Relaxed structures from a DFT study of a single Cu adatom on two layers of pseudomorphic Cu on Co(0001)

They can include metastable forms and reference structures, such as a clean host or a free molecule. Learned potentials proposed many of the starting structures, and made any amorphous part.

A clean slab (Co48Cu32, net moment 83.6 μB), relaxed in r2SCAN+rVV10 with the first 32 atoms held:
80
Lattice="9.8556 0 0 4.9278 8.5352 0 0 0 23.5" pbc="T T F"
Co 0 0 2
Co 2.464 0 2
Co 4.928 0 2
Co 7.392 0 2
Co 1.232 2.134 2
Co 3.696 2.134 2
Co 6.16 2.134 2
Co 8.624 2.134 2
Co 2.464 4.268 2
Co 4.928 4.268 2
Co 7.392 4.268 2
Co 9.856 4.268 2
Co 3.696 6.401 2
Co 6.16 6.401 2
Co 8.624 6.401 2
Co 11.088 6.401 2
Co 2.464 1.423 4.003
Co 4.928 1.423 4.003
Co 7.392 1.423 4.003
Co 9.856 1.423 4.003
Co 3.696 3.556 4.003
Co 6.16 3.556 4.003
Co 8.624 3.556 4.003
Co 11.088 3.556 4.003
Co 4.928 5.69 4.003
Co 7.392 5.69 4.003
Co 9.856 5.69 4.003
Co 12.319 5.69 4.003
Co 6.16 7.824 4.003
Co 8.624 7.824 4.003
Co 11.088 7.824 4.003
Co 13.551 7.824 4.003
Co 0 0 5.999
Co 2.464 0 5.999
Co 4.928 0 5.999
Co 7.392 0 5.999
Co 1.232 2.134 5.999
Co 3.696 2.134 5.999
Co 6.16 2.134 5.999
Co 8.624 2.134 5.999
Co 2.464 4.268 5.999
Co 4.928 4.268 5.999
Co 7.392 4.268 5.999
Co 9.856 4.268 5.999
Co 3.696 6.401 5.999
Co 6.16 6.401 5.999
Co 8.624 6.401 5.999
Co 11.088 6.401 5.999
Cu 2.464 1.423 8.097
Cu 4.928 1.423 8.097
Cu 7.392 1.423 8.097
Cu 9.856 1.423 8.097
Cu 3.696 3.556 8.097
Cu 6.16 3.556 8.097
Cu 8.624 3.556 8.097
Cu 11.088 3.556 8.097
Cu 4.928 5.69 8.097
Cu 7.392 5.69 8.097
Cu 9.856 5.69 8.097
Cu 12.319 5.69 8.097
Cu 6.16 7.824 8.097
Cu 8.624 7.824 8.097
Cu 11.088 7.824 8.097
Cu 13.551 7.824 8.097
Cu 0 0 10.178
Cu 2.464 0 10.178
Cu 4.928 0 10.178
Cu 7.392 0 10.178
Cu 1.232 2.134 10.178
Cu 3.696 2.134 10.178
Cu 6.16 2.134 10.178
Cu 8.624 2.134 10.178
Cu 2.464 4.268 10.178
Cu 4.928 4.268 10.178
Cu 7.392 4.268 10.178
Cu 9.856 4.268 10.178
Cu 3.696 6.401 10.178
Cu 6.16 6.401 10.178
Cu 8.624 6.401 10.178
Cu 11.088 6.401 10.178

A clean slab (Co48Cu32, net moment 80.1 μB), relaxed in RPBE with the first 32 atoms held:
80
Lattice="10.0624 0 0 5.0312 8.7143 0 0 0 23.993" pbc="T T F"
Co 0 0 2.042
Co 2.516 0 2.042
Co 5.031 0 2.042
Co 7.547 0 2.042
Co 1.258 2.179 2.042
Co 3.773 2.179 2.042
Co 6.289 2.179 2.042
Co 8.805 2.179 2.042
Co 2.516 4.357 2.042
Co 5.031 4.357 2.042
Co 7.547 4.357 2.042
Co 10.062 4.357 2.042
Co 3.773 6.536 2.042
Co 6.289 6.536 2.042
Co 8.805 6.536 2.042
Co 11.32 6.536 2.042
Co 2.516 1.452 4.087
Co 5.031 1.452 4.087
Co 7.547 1.452 4.087
Co 10.062 1.452 4.087
Co 3.773 3.631 4.087
Co 6.289 3.631 4.087
Co 8.805 3.631 4.087
Co 11.32 3.631 4.087
Co 5.031 5.809 4.087
Co 7.547 5.809 4.087
Co 10.062 5.809 4.087
Co 12.578 5.809 4.087
Co 6.289 7.988 4.087
Co 8.805 7.988 4.087
Co 11.32 7.988 4.087
Co 13.836 7.988 4.087
Co 0 0 6.097
Co 2.516 0 6.097
Co 5.031 0 6.097
Co 7.547 0 6.097
Co 1.258 2.179 6.097
Co 3.773 2.179 6.097
Co 6.289 2.179 6.097
Co 8.805 2.179 6.097
Co 2.516 4.357 6.097
Co 5.031 4.357 6.097
Co 7.547 4.357 6.097
Co 10.062 4.357 6.097
Co 3.773 6.536 6.097
Co 6.289 6.536 6.097
Co 8.805 6.536 6.097
Co 11.32 6.536 6.097
Cu 2.516 1.452 8.248
Cu 5.031 1.452 8.248
Cu 7.547 1.452 8.248
Cu 10.062 1.452 8.248
Cu 3.773 3.631 8.248
Cu 6.289 3.631 8.248
Cu 8.805 3.631 8.248
Cu 11.32 3.631 8.248
Cu 5.031 5.809 8.248
Cu 7.547 5.809 8.248
Cu 10.062 5.809 8.248
Cu 12.578 5.809 8.248
Cu 6.289 7.988 8.248
Cu 8.805 7.988 8.248
Cu 11.32 7.988 8.248
Cu 13.836 7.988 8.248
Cu 0 0 10.421
Cu 2.516 0 10.421
Cu 5.031 0 10.421
Cu 7.547 0 10.421
Cu 1.258 2.179 10.421
Cu 3.773 2.179 10.421
Cu 6.289 2.179 10.421
Cu 8.805 2.179 10.421
Cu 2.516 4.357 10.421
Cu 5.031 4.357 10.421
Cu 7.547 4.357 10.421
Cu 10.062 4.357 10.421
Cu 3.773 6.536 10.421
Cu 6.289 6.536 10.421
Cu 8.805 6.536 10.421
Cu 11.32 6.536 10.421
